Relaxed structures: I41md NbP(001) on P-4m2 Si3Ge(110) [diamond structure (100)]

5 cells of NbP(001) on 2 of Si3Ge(110), with [120] along [1-1-1]; the film is strained by +4.2% and +3.8% in the plane and −3.3% along its normal. The learned potential PET-MAD placed the film on the substrate, for up to three pairs of terminations. DFT then relaxed up to 6 Å on each side of the interface, with the rest of the substrate held and the rest of the film rigid, and the same atoms of each slab alone.

The interface (18 Ge, 8 H, 25 Nb, 25 P and 54 Si atoms), relaxed in r2SCAN+rVV10:
130
Lattice="5.4703 5.496 0 -5.4703 5.496 0 0 0 51.84" pbc="T T F"
H -0.571 2.248 6.81
H -2.29 6.045 6.815
H 3.181 6.045 6.815
H -0.571 7.744 6.81
Si -1.432 6.9 7.682
Si 4.038 6.9 7.682
H -4.695 4.767 8.061
H 0.775 4.768 8.061
H -3.507 3.562 8.195
H 1.963 3.562 8.195
Ge -0.071 0.074 9.044
Ge -0.071 5.57 9.044
Si -2.695 2.713 9.102
Si -2.695 8.209 9.102
Si 1.348 1.402 10.416
Si -1.345 4.102 10.416
Si 1.348 6.898 10.416
Si -1.345 9.598 10.416
Si 0.007 2.755 11.796
Ge -2.741 5.493 11.78
Ge 2.729 5.493 11.78
Si 0.007 8.251 11.796
Si -1.372 1.408 13.151
Si 1.374 4.09 13.161
Si -1.372 6.904 13.151
Si 1.374 9.586 13.161
Ge 0 0 14.524
Si -2.735 2.748 14.524
Si 2.735 2.748 14.524
Ge 0 5.496 14.524
Si 1.368 1.401 15.892
Si -1.368 4.095 15.892
Si 1.368 6.897 15.892
Si -1.368 9.591 15.892
Si 0 2.748 17.259
Ge -2.735 5.496 17.259
Ge 2.735 5.496 17.259
Si 0 8.244 17.259
Si -1.368 1.401 18.627
Si 1.368 4.095 18.627
Si -1.368 6.897 18.627
Si 1.368 9.591 18.627
Ge 0 0 19.994
Si -2.735 2.748 19.994
Si 2.735 2.748 19.994
Ge 0 5.496 19.994
Si 1.368 1.401 21.362
Si -1.368 4.095 21.362
Si 1.368 6.897 21.362
Si -1.368 9.591 21.362
Si 0 2.748 22.73
Ge -2.735 5.496 22.73
Ge 2.735 5.496 22.73
Si 0 8.244 22.73
Si -1.368 1.401 24.097
Si 1.368 4.095 24.097
Si -1.368 6.897 24.097
Si 1.368 9.591 24.097
Ge 0 0 25.465
Si -2.735 2.748 25.465
Si 2.735 2.748 25.465
Ge 0 5.496 25.465
Si -1.378 4.092 26.789
Si -1.36 9.598 26.801
Si -4.072 6.856 26.874
Si 1.336 6.935 26.894
Si -0.036 2.757 28.133
Ge 2.791 5.503 28.172
Ge -2.704 5.384 28.27
Si -0.07 8.33 28.286
Si 1.367 4.095 29.46
Si -1.361 1.449 29.584
Si -1.405 6.89 29.618
Si 1.347 9.581 29.754
Si 2.14 2.223 30.811
Ge 0.405 5.863 30.889
Ge 0.249 0.414 31.029
Si 2.567 7.963 31.061
Si -0.787 3.888 31.655
Si 3.166 4.071 31.845
Nb -1.408 6.914 33.11
Nb 0.835 2.46 33.193
Nb 1.894 5.9 33.181
Nb -0.339 10.206 33.34
Nb -2.488 3.574 33.42
P -1.379 1.394 34.121
P -0.265 4.727 34.095
P -3.536 5.787 34.053
P 0.704 8.025 34.05
P 2.928 3.618 34.159
Nb -0.839 3.071 35.95
Nb -4.136 4.167 35.967
Nb 3.524 5.26 35.97
Nb 0.244 6.37 35.952
Nb -3.036 7.448 35.964
P 0.253 0.868 36.862
P 1.341 4.168 36.869
P -1.942 5.258 36.862
P 2.427 7.467 36.858
P -0.853 8.558 36.869
Nb -1.395 1.416 38.738
Nb 2.982 3.614 38.738
Nb -0.301 4.714 38.738
Nb -3.583 5.813 38.738
Nb 0.794 8.011 38.738
P 0.795 2.515 39.62
P -2.487 3.614 39.62
P 1.889 5.813 39.62
P -1.393 6.912 39.62
P -0.299 10.209 39.62
Nb 0.252 0.864 41.474
Nb 1.346 4.162 41.474
Nb -1.936 5.261 41.474
Nb 2.44 7.459 41.474
Nb -0.842 8.558 41.474
P -0.842 3.065 42.383
P -4.124 4.164 42.383
P 3.534 5.263 42.383
P 0.252 6.362 42.383
P -3.03 7.461 42.383
Nb 0.801 2.513 44.3
Nb -2.481 3.612 44.3
Nb 1.895 5.811 44.3
Nb -1.387 6.91 44.3
Nb -0.293 10.207 44.3
P -1.388 1.412 45.097
P 2.989 3.61 45.097
P -0.294 4.709 45.097
P -3.576 5.809 45.097
P 0.8 8.007 45.097

The strained slab of I41md NbP(001) alone (25 Nb and 25 P atoms), relaxed in r2SCAN+rVV10:
50
Lattice="5.4703 5.496 0 -5.4703 5.496 0 0 0 25.6" pbc="T T F"
Nb 0.772 2.529 6.995
Nb -2.51 3.628 6.995
Nb 1.866 5.827 6.995
Nb -1.416 6.926 6.995
Nb -0.322 10.223 6.995
P -1.416 1.43 7.39
P 2.96 3.628 7.39
P -0.322 4.727 7.39
P -3.604 5.827 7.39
P 0.772 8.025 7.39
Nb -0.866 3.077 9.394
Nb -4.148 4.176 9.394
Nb 3.51 5.275 9.394
Nb 0.228 6.374 9.394
Nb -3.054 7.473 9.394
P 0.228 0.878 10.324
P 1.322 4.176 10.324
P -1.961 5.275 10.324
P 2.416 7.474 10.324
P -0.867 8.573 10.324
Nb -1.413 1.428 12.2
Nb 2.963 3.627 12.2
Nb -0.319 4.726 12.2
Nb -3.601 5.825 12.2
Nb 0.775 8.023 12.2
P 0.776 2.527 13.082
P -2.506 3.626 13.082
P 1.87 5.825 13.082
P -1.412 6.924 13.082
P -0.318 10.222 13.082
Nb 0.233 0.876 14.936
Nb 1.327 4.174 14.936
Nb -1.955 5.273 14.936
Nb 2.421 7.471 14.936
Nb -0.861 8.571 14.936
P -0.861 3.077 15.845
P -4.143 4.176 15.845
P 3.515 5.275 15.845
P 0.233 6.375 15.845
P -3.049 7.474 15.845
Nb 0.782 2.525 17.762
Nb -2.5 3.625 17.762
Nb 1.876 5.823 17.762
Nb -1.406 6.922 17.762
Nb -0.312 10.22 17.762
P -1.406 1.424 18.559
P 2.97 3.623 18.559
P -0.312 4.722 18.559
P -3.595 5.821 18.559
P 0.782 8.019 18.559
